Relaxed structures: P-3m1 CaMg2Bi2(0001) on P3221 SiO2(10-10)

4 cells of CaMg2Bi2(0001) on 3 of SiO2(10-10), with [11-20] along [1-210]; the film is strained by +3.0% and −1.5% in the plane and −0.3% along its normal. The learned potential PET-MAD placed the film on the substrate, for up to three pairs of terminations. DFT then relaxed up to 6 Å on each side of the interface, with the rest of the substrate held and the rest of the film rigid, and the same atoms of each slab alone.

The interface (24 Bi, 12 Ca, 24 Mg, 90 O and 45 Si atoms), relaxed in r2SCAN+rVV10:
195
Lattice="4.874 0 0 0 16.1483 0 0 0 57.6" pbc="T T F"
O 4.473 4.505 7.255
O 4.473 9.888 7.255
O 4.473 15.271 7.255
Si 4.843 3.753 8.506
Si 4.843 9.136 8.506
Si 4.843 14.519 8.506
O 4.135 2.419 9.048
O 4.135 7.802 9.048
O 4.135 13.184 9.048
O 1.075 4.196 9.602
O 1.075 9.578 9.602
O 1.075 14.961 9.602
O 2.128 1.178 10.192
O 2.128 6.56 10.192
O 2.128 11.943 10.192
Si 3.595 1.794 10.438
Si 3.595 7.177 10.438
Si 3.595 12.559 10.438
Si 1.16 5.38 10.714
Si 1.16 10.763 10.714
Si 1.16 16.146 10.714
O 4.555 0.599 10.944
O 4.555 5.982 10.944
O 4.555 11.364 10.944
O 3.562 2.972 11.54
O 3.562 8.355 11.54
O 3.562 13.738 11.54
O 1.696 4.76 12.097
O 1.696 10.143 12.097
O 1.696 15.526 12.097
Si 2.619 3.579 12.701
Si 2.619 8.961 12.701
Si 2.619 14.344 12.701
O 1.676 2.396 13.265
O 1.676 7.778 13.265
O 1.676 13.161 13.265
O 3.544 4.193 13.865
O 3.544 9.575 13.865
O 3.544 14.958 13.865
O 4.529 1.19 14.434
O 4.529 6.573 14.434
O 4.529 11.956 14.434
Si 1.132 1.794 14.66
Si 1.132 7.177 14.66
Si 1.132 12.56 14.66
Si 3.569 0 14.96
Si 3.569 5.383 14.96
Si 3.569 10.765 14.96
O 2.092 0.604 15.186
O 2.092 5.987 15.186
O 2.092 11.37 15.186
O 1.107 2.984 15.754
O 1.107 8.367 15.754
O 1.107 13.75 15.754
O 4.112 4.779 16.352
O 4.112 10.161 16.352
O 4.112 15.544 16.352
Si 0.173 3.588 16.92
Si 0.173 8.971 16.92
Si 0.173 14.354 16.92
O 4.112 2.398 17.488
O 4.112 7.781 17.488
O 4.112 13.164 17.488
O 1.107 4.193 18.086
O 1.107 9.575 18.086
O 1.107 14.958 18.086
O 2.092 1.19 18.655
O 2.092 6.573 18.655
O 2.092 11.956 18.655
Si 3.569 1.794 18.881
Si 3.569 7.177 18.881
Si 3.569 12.56 18.881
Si 1.132 0 19.181
Si 1.132 5.383 19.181
Si 1.132 10.765 19.181
O 4.529 0.604 19.407
O 4.529 5.987 19.407
O 4.529 11.37 19.407
O 3.544 2.984 19.975
O 3.544 8.367 19.975
O 3.544 13.75 19.975
O 1.675 4.779 20.573
O 1.675 10.161 20.573
O 1.675 15.544 20.573
Si 2.61 3.588 21.141
Si 2.61 8.971 21.141
Si 2.61 14.354 21.141
O 1.675 2.398 21.709
O 1.675 7.781 21.709
O 1.675 13.164 21.709
O 3.544 4.193 22.307
O 3.544 9.575 22.307
O 3.544 14.958 22.307
O 4.529 1.19 22.876
O 4.529 6.573 22.876
O 4.529 11.956 22.876
Si 1.132 1.794 23.102
Si 1.132 7.177 23.102
Si 1.132 12.56 23.102
Si 3.566 0.008 23.392
Si 3.575 5.375 23.409
Si 3.568 10.77 23.386
O 2.084 0.593 23.611
O 2.095 5.98 23.618
O 2.092 11.37 23.621
O 1.124 2.958 24.237
O 1.13 8.37 24.199
O 1.033 13.702 24.254
O 4.117 4.725 24.787
O 4.119 10.144 24.758
O 4.127 15.577 24.779
Si 0.098 8.893 25.318
Si 0.144 3.522 25.396
Si 4.865 14.271 25.357
O 3.731 13.131 25.645
O 3.981 7.675 25.694
O 4.095 2.283 25.894
O 0.898 9.479 26.619
O 0.985 4.103 26.678
O 1.794 6.604 26.671
O 0.791 14.752 26.686
O 1.474 12.03 26.803
Si 3.033 12.534 26.981
Si 3.295 7.135 27.063
O 2.721 0.32 27.151
Si 3.737 1.584 27.318
O 3.808 11.079 27.309
Si 0.923 5.523 27.518
O 4.143 5.758 27.508
Si 0.572 10.837 27.462
Si 1.346 15.83 27.763
O 0.3 0.977 27.914
O 3.394 8.179 28.22
O 3.274 13.48 28.2
O 3.038 2.67 28.275
Mg 3.02 9.85 28.846
Mg 3.657 4.389 29.152
Mg 1.727 2.005 29.667
Mg 4.21 13.551 29.813
Bi 1.448 6.017 30.089
Bi 0.58 10.587 30.164
Bi 1.673 15.14 30.382
Bi 4.26 2.585 31.215
Ca 4.125 7.674 31.735
Ca 1.819 3.947 32.538
Ca 1.886 12.218 32.452
Ca 4.168 16.078 32.465
Bi 1.825 9.354 33.997
Bi 4.285 13.375 34.144
Bi 4.253 5.407 34.2
Bi 1.801 1.236 34.268
Mg 4.258 2.594 35.155
Mg 1.821 6.631 35.155
Mg 4.258 10.669 35.155
Mg 1.821 14.706 35.155
Mg 1.824 1.3 37.127
Mg 4.261 5.337 37.127
Mg 1.824 9.374 37.127
Mg 4.261 13.411 37.127
Bi 4.259 2.615 38.112
Bi 1.822 6.652 38.112
Bi 4.259 10.689 38.112
Bi 1.822 14.726 38.112
Ca 1.821 3.966 39.953
Ca 4.258 8.003 39.953
Ca 1.821 12.04 39.953
Ca 4.258 16.077 39.953
Bi 1.819 1.279 41.794
Bi 4.256 5.316 41.794
Bi 1.819 9.354 41.794
Bi 4.256 13.391 41.794
Mg 4.258 2.594 42.78
Mg 1.821 6.631 42.78
Mg 4.258 10.669 42.78
Mg 1.821 14.706 42.78
Mg 1.824 1.3 44.752
Mg 4.261 5.337 44.752
Mg 1.824 9.374 44.752
Mg 4.261 13.411 44.752
Bi 4.259 2.615 45.737
Bi 1.822 6.652 45.737
Bi 4.259 10.689 45.737
Bi 1.822 14.726 45.737
Ca 1.825 3.952 47.592
Ca 4.262 7.989 47.592
Ca 1.825 12.026 47.592
Ca 4.262 16.063 47.592
Bi 1.817 1.276 49.556
Bi 4.254 5.313 49.556
Bi 1.817 9.351 49.556
Bi 4.254 13.388 49.556
Mg 4.252 2.584 50.146
Mg 1.815 6.621 50.146
Mg 4.252 10.658 50.146
Mg 1.815 14.695 50.146

The strained slab of P-3m1 CaMg2Bi2(0001) alone (24 Bi, 12 Ca and 24 Mg atoms), relaxed in r2SCAN+rVV10:
60
Lattice="4.874 0 0 0 16.1483 0 0 0 33.6" pbc="T T F"
Mg 2.486 1.725 6.583
Mg 0.046 5.762 6.58
Mg 2.485 9.8 6.583
Mg 0.047 13.836 6.582
Bi 0.048 3.031 7.198
Bi 2.484 7.067 7.195
Bi 0.048 11.104 7.199
Bi 2.484 15.142 7.197
Ca 0.049 0.362 9.175
Ca 2.483 4.399 9.175
Ca 0.05 8.435 9.175
Ca 2.484 12.473 9.176
Bi 2.485 1.698 11.007
Bi 0.048 5.735 11.007
Bi 2.485 9.772 11.007
Bi 0.048 13.81 11.007
Mg 0.048 3.006 12.002
Mg 2.485 7.043 12.002
Mg 0.048 11.08 12.002
Mg 2.485 15.117 12.002
Mg 2.488 1.712 13.973
Mg 0.051 5.749 13.973
Mg 2.488 9.786 13.973
Mg 0.051 13.823 13.973
Bi 0.049 3.027 14.958
Bi 2.486 7.064 14.958
Bi 0.049 11.101 14.958
Bi 2.486 15.138 14.958
Ca 0.048 0.34 16.8
Ca 2.485 4.378 16.8
Ca 0.048 8.415 16.8
Ca 2.485 12.452 16.8
Bi 2.483 1.691 18.64
Bi 0.046 5.728 18.64
Bi 2.483 9.765 18.64
Bi 0.046 13.803 18.64
Mg 0.048 3.006 19.627
Mg 2.485 7.043 19.627
Mg 0.048 11.08 19.627
Mg 2.485 15.117 19.627
Mg 2.488 1.712 21.598
Mg 0.051 5.749 21.598
Mg 2.488 9.786 21.598
Mg 0.051 13.823 21.598
Bi 0.049 3.027 22.583
Bi 2.486 7.064 22.583
Bi 0.049 11.101 22.583
Bi 2.486 15.138 22.583
Ca 0.052 0.327 24.438
Ca 2.489 4.364 24.438
Ca 0.052 8.401 24.438
Ca 2.489 12.438 24.438
Bi 2.481 1.688 26.402
Bi 0.044 5.725 26.402
Bi 2.481 9.762 26.402
Bi 0.044 13.799 26.402
Mg 0.042 2.996 26.992
Mg 2.479 7.033 26.992
Mg 0.042 11.07 26.992
Mg 2.479 15.107 26.992

The interface (24 Bi, 12 Ca, 24 Mg, 90 O and 45 Si atoms), relaxed in r2SCAN+rVV10:
195
Lattice="4.874 0 0 0 16.1483 0 0 0 56" pbc="T T F"
O 0.984 3.945 6.929
O 0.984 9.328 6.929
O 0.984 14.711 6.929
O 2.753 0.761 7.167
O 2.753 6.143 7.167
O 2.753 11.526 7.167
Si 1.468 5.165 7.718
Si 1.468 10.547 7.718
Si 1.468 15.93 7.718
Si 3.839 1.584 7.936
Si 3.839 6.967 7.936
Si 3.839 12.349 7.936
O 0.406 1.032 8.024
O 0.406 6.415 8.024
O 0.406 11.797 8.024
O 3.558 2.802 8.88
O 3.558 8.185 8.88
O 3.558 13.568 8.88
O 1.97 4.863 9.282
O 1.97 10.246 9.282
O 1.97 15.629 9.282
Si 2.636 3.586 9.977
Si 2.636 8.969 9.977
Si 2.636 14.352 9.977
O 1.626 2.469 10.552
O 1.626 7.852 10.552
O 1.626 13.235 10.552
O 3.572 4.16 11.164
O 3.572 9.543 11.164
O 3.572 14.926 11.164
O 4.532 1.18 11.687
O 4.532 6.563 11.687
O 4.532 11.946 11.687
Si 1.129 1.802 11.932
Si 1.129 7.185 11.932
Si 1.129 12.568 11.932
Si 3.569 0 12.233
Si 3.569 5.383 12.233
Si 3.569 10.765 12.233
O 2.092 0.604 12.459
O 2.092 5.987 12.459
O 2.092 11.37 12.459
O 1.107 2.984 13.027
O 1.107 8.367 13.027
O 1.107 13.75 13.027
O 4.112 4.779 13.625
O 4.112 10.161 13.625
O 4.112 15.544 13.625
Si 0.173 3.588 14.193
Si 0.173 8.971 14.193
Si 0.173 14.354 14.193
O 4.112 2.398 14.761
O 4.112 7.781 14.761
O 4.112 13.164 14.761
O 1.107 4.193 15.359
O 1.107 9.575 15.359
O 1.107 14.958 15.359
O 2.092 1.19 15.928
O 2.092 6.573 15.928
O 2.092 11.956 15.928
Si 3.569 1.794 16.154
Si 3.569 7.177 16.154
Si 3.569 12.56 16.154
Si 1.132 0 16.454
Si 1.132 5.383 16.454
Si 1.132 10.765 16.454
O 4.529 0.604 16.68
O 4.529 5.987 16.68
O 4.529 11.37 16.68
O 3.544 2.984 17.248
O 3.544 8.367 17.248
O 3.544 13.75 17.248
O 1.675 4.779 17.846
O 1.675 10.161 17.846
O 1.675 15.544 17.846
Si 2.61 3.588 18.414
Si 2.61 8.971 18.414
Si 2.61 14.354 18.414
O 1.675 2.398 18.983
O 1.675 7.781 18.983
O 1.675 13.164 18.983
O 3.544 4.193 19.58
O 3.544 9.575 19.58
O 3.544 14.958 19.58
O 4.529 1.19 20.149
O 4.529 6.573 20.149
O 4.529 11.956 20.149
Si 1.132 1.794 20.375
Si 1.132 7.177 20.375
Si 1.132 12.56 20.375
Si 3.569 0 20.675
Si 3.569 5.383 20.675
Si 3.569 10.765 20.675
O 2.092 0.604 20.901
O 2.092 5.987 20.901
O 2.092 11.37 20.901
O 1.107 2.984 21.469
O 1.107 8.367 21.469
O 1.107 13.75 21.469
O 4.134 4.806 22.068
O 4.135 10.176 22.069
O 4.087 15.517 22.062
Si 0.147 3.567 22.611
Si 0.184 14.369 22.641
Si 0.188 8.981 22.653
O 4.052 2.345 23.025
O 4.112 7.827 23.251
O 4.15 13.232 23.364
O 1.159 15.015 23.738
O 1.052 4.061 23.845
O 1.114 9.608 23.836
O 2.04 6.448 24.107
O 2.046 1.254 24.244
Si 3.529 1.837 24.458
Si 3.469 7.085 24.53
O 2.183 11.936 24.515
Si 1.091 0.092 24.794
Si 1.091 5.35 24.823
Si 3.633 12.604 24.751
O 4.459 0.623 24.999
O 4.438 5.869 25.005
Si 1.179 10.755 24.963
O 4.608 11.414 25.239
O 3.589 3.114 25.453
O 3.162 8.162 25.698
O 3.537 13.75 25.938
O 1.581 15.586 26.186
O 1.75 4.885 26.253
O 1.672 10.114 26.416
O 0.694 7.585 26.581
Si 2.559 3.491 26.658
Si 1.985 8.456 26.783
O 1.554 2.29 26.856
Si 2.307 14.329 26.875
O 1.309 13.102 27.181
Mg 0.058 6.462 27.99
Mg 1.695 11.33 28.038
Mg 4.817 13.857 28.424
Mg 1.323 1.856 28.638
Bi 3.934 3.729 29.055
Bi 2.484 7.787 29.294
Bi 2.367 15.39 29.396
Bi 4.161 11.453 29.618
Ca 1.774 5.003 31.038
Ca 4.732 8.881 31.196
Ca 4.288 0.88 31.308
Ca 1.866 12.807 31.364
Bi 1.894 2.203 33.003
Bi 4.328 6.188 33.038
Bi 4.359 14.313 33.1
Bi 1.979 10.217 33.164
Mg 4.36 3.48 34.075
Mg 1.923 7.517 34.075
Mg 4.36 11.554 34.075
Mg 1.923 15.591 34.075
Mg 1.927 2.185 36.047
Mg 4.364 6.222 36.047
Mg 1.927 10.259 36.047
Mg 4.364 14.296 36.047
Bi 4.362 3.5 37.032
Bi 1.925 7.537 37.032
Bi 4.362 11.575 37.032
Bi 1.925 15.612 37.032
Ca 4.36 0.814 38.874
Ca 1.923 4.851 38.874
Ca 4.36 8.888 38.874
Ca 1.923 12.925 38.874
Bi 1.922 2.165 40.714
Bi 4.359 6.202 40.714
Bi 1.922 10.239 40.714
Bi 4.359 14.276 40.714
Mg 4.36 3.48 41.7
Mg 1.923 7.517 41.7
Mg 4.36 11.554 41.7
Mg 1.923 15.591 41.7
Mg 1.927 2.185 43.672
Mg 4.364 6.222 43.672
Mg 1.927 10.259 43.672
Mg 4.364 14.296 43.672
Bi 4.362 3.5 44.657
Bi 1.925 7.537 44.657
Bi 4.362 11.575 44.657
Bi 1.925 15.612 44.657
Ca 4.365 0.8 46.512
Ca 1.928 4.837 46.512
Ca 4.365 8.874 46.512
Ca 1.928 12.912 46.512
Bi 1.92 2.162 48.476
Bi 4.357 6.199 48.476
Bi 1.92 10.236 48.476
Bi 4.357 14.273 48.476
Mg 4.355 3.469 49.066
Mg 1.918 7.506 49.066
Mg 4.355 11.543 49.066
Mg 1.918 15.58 49.066
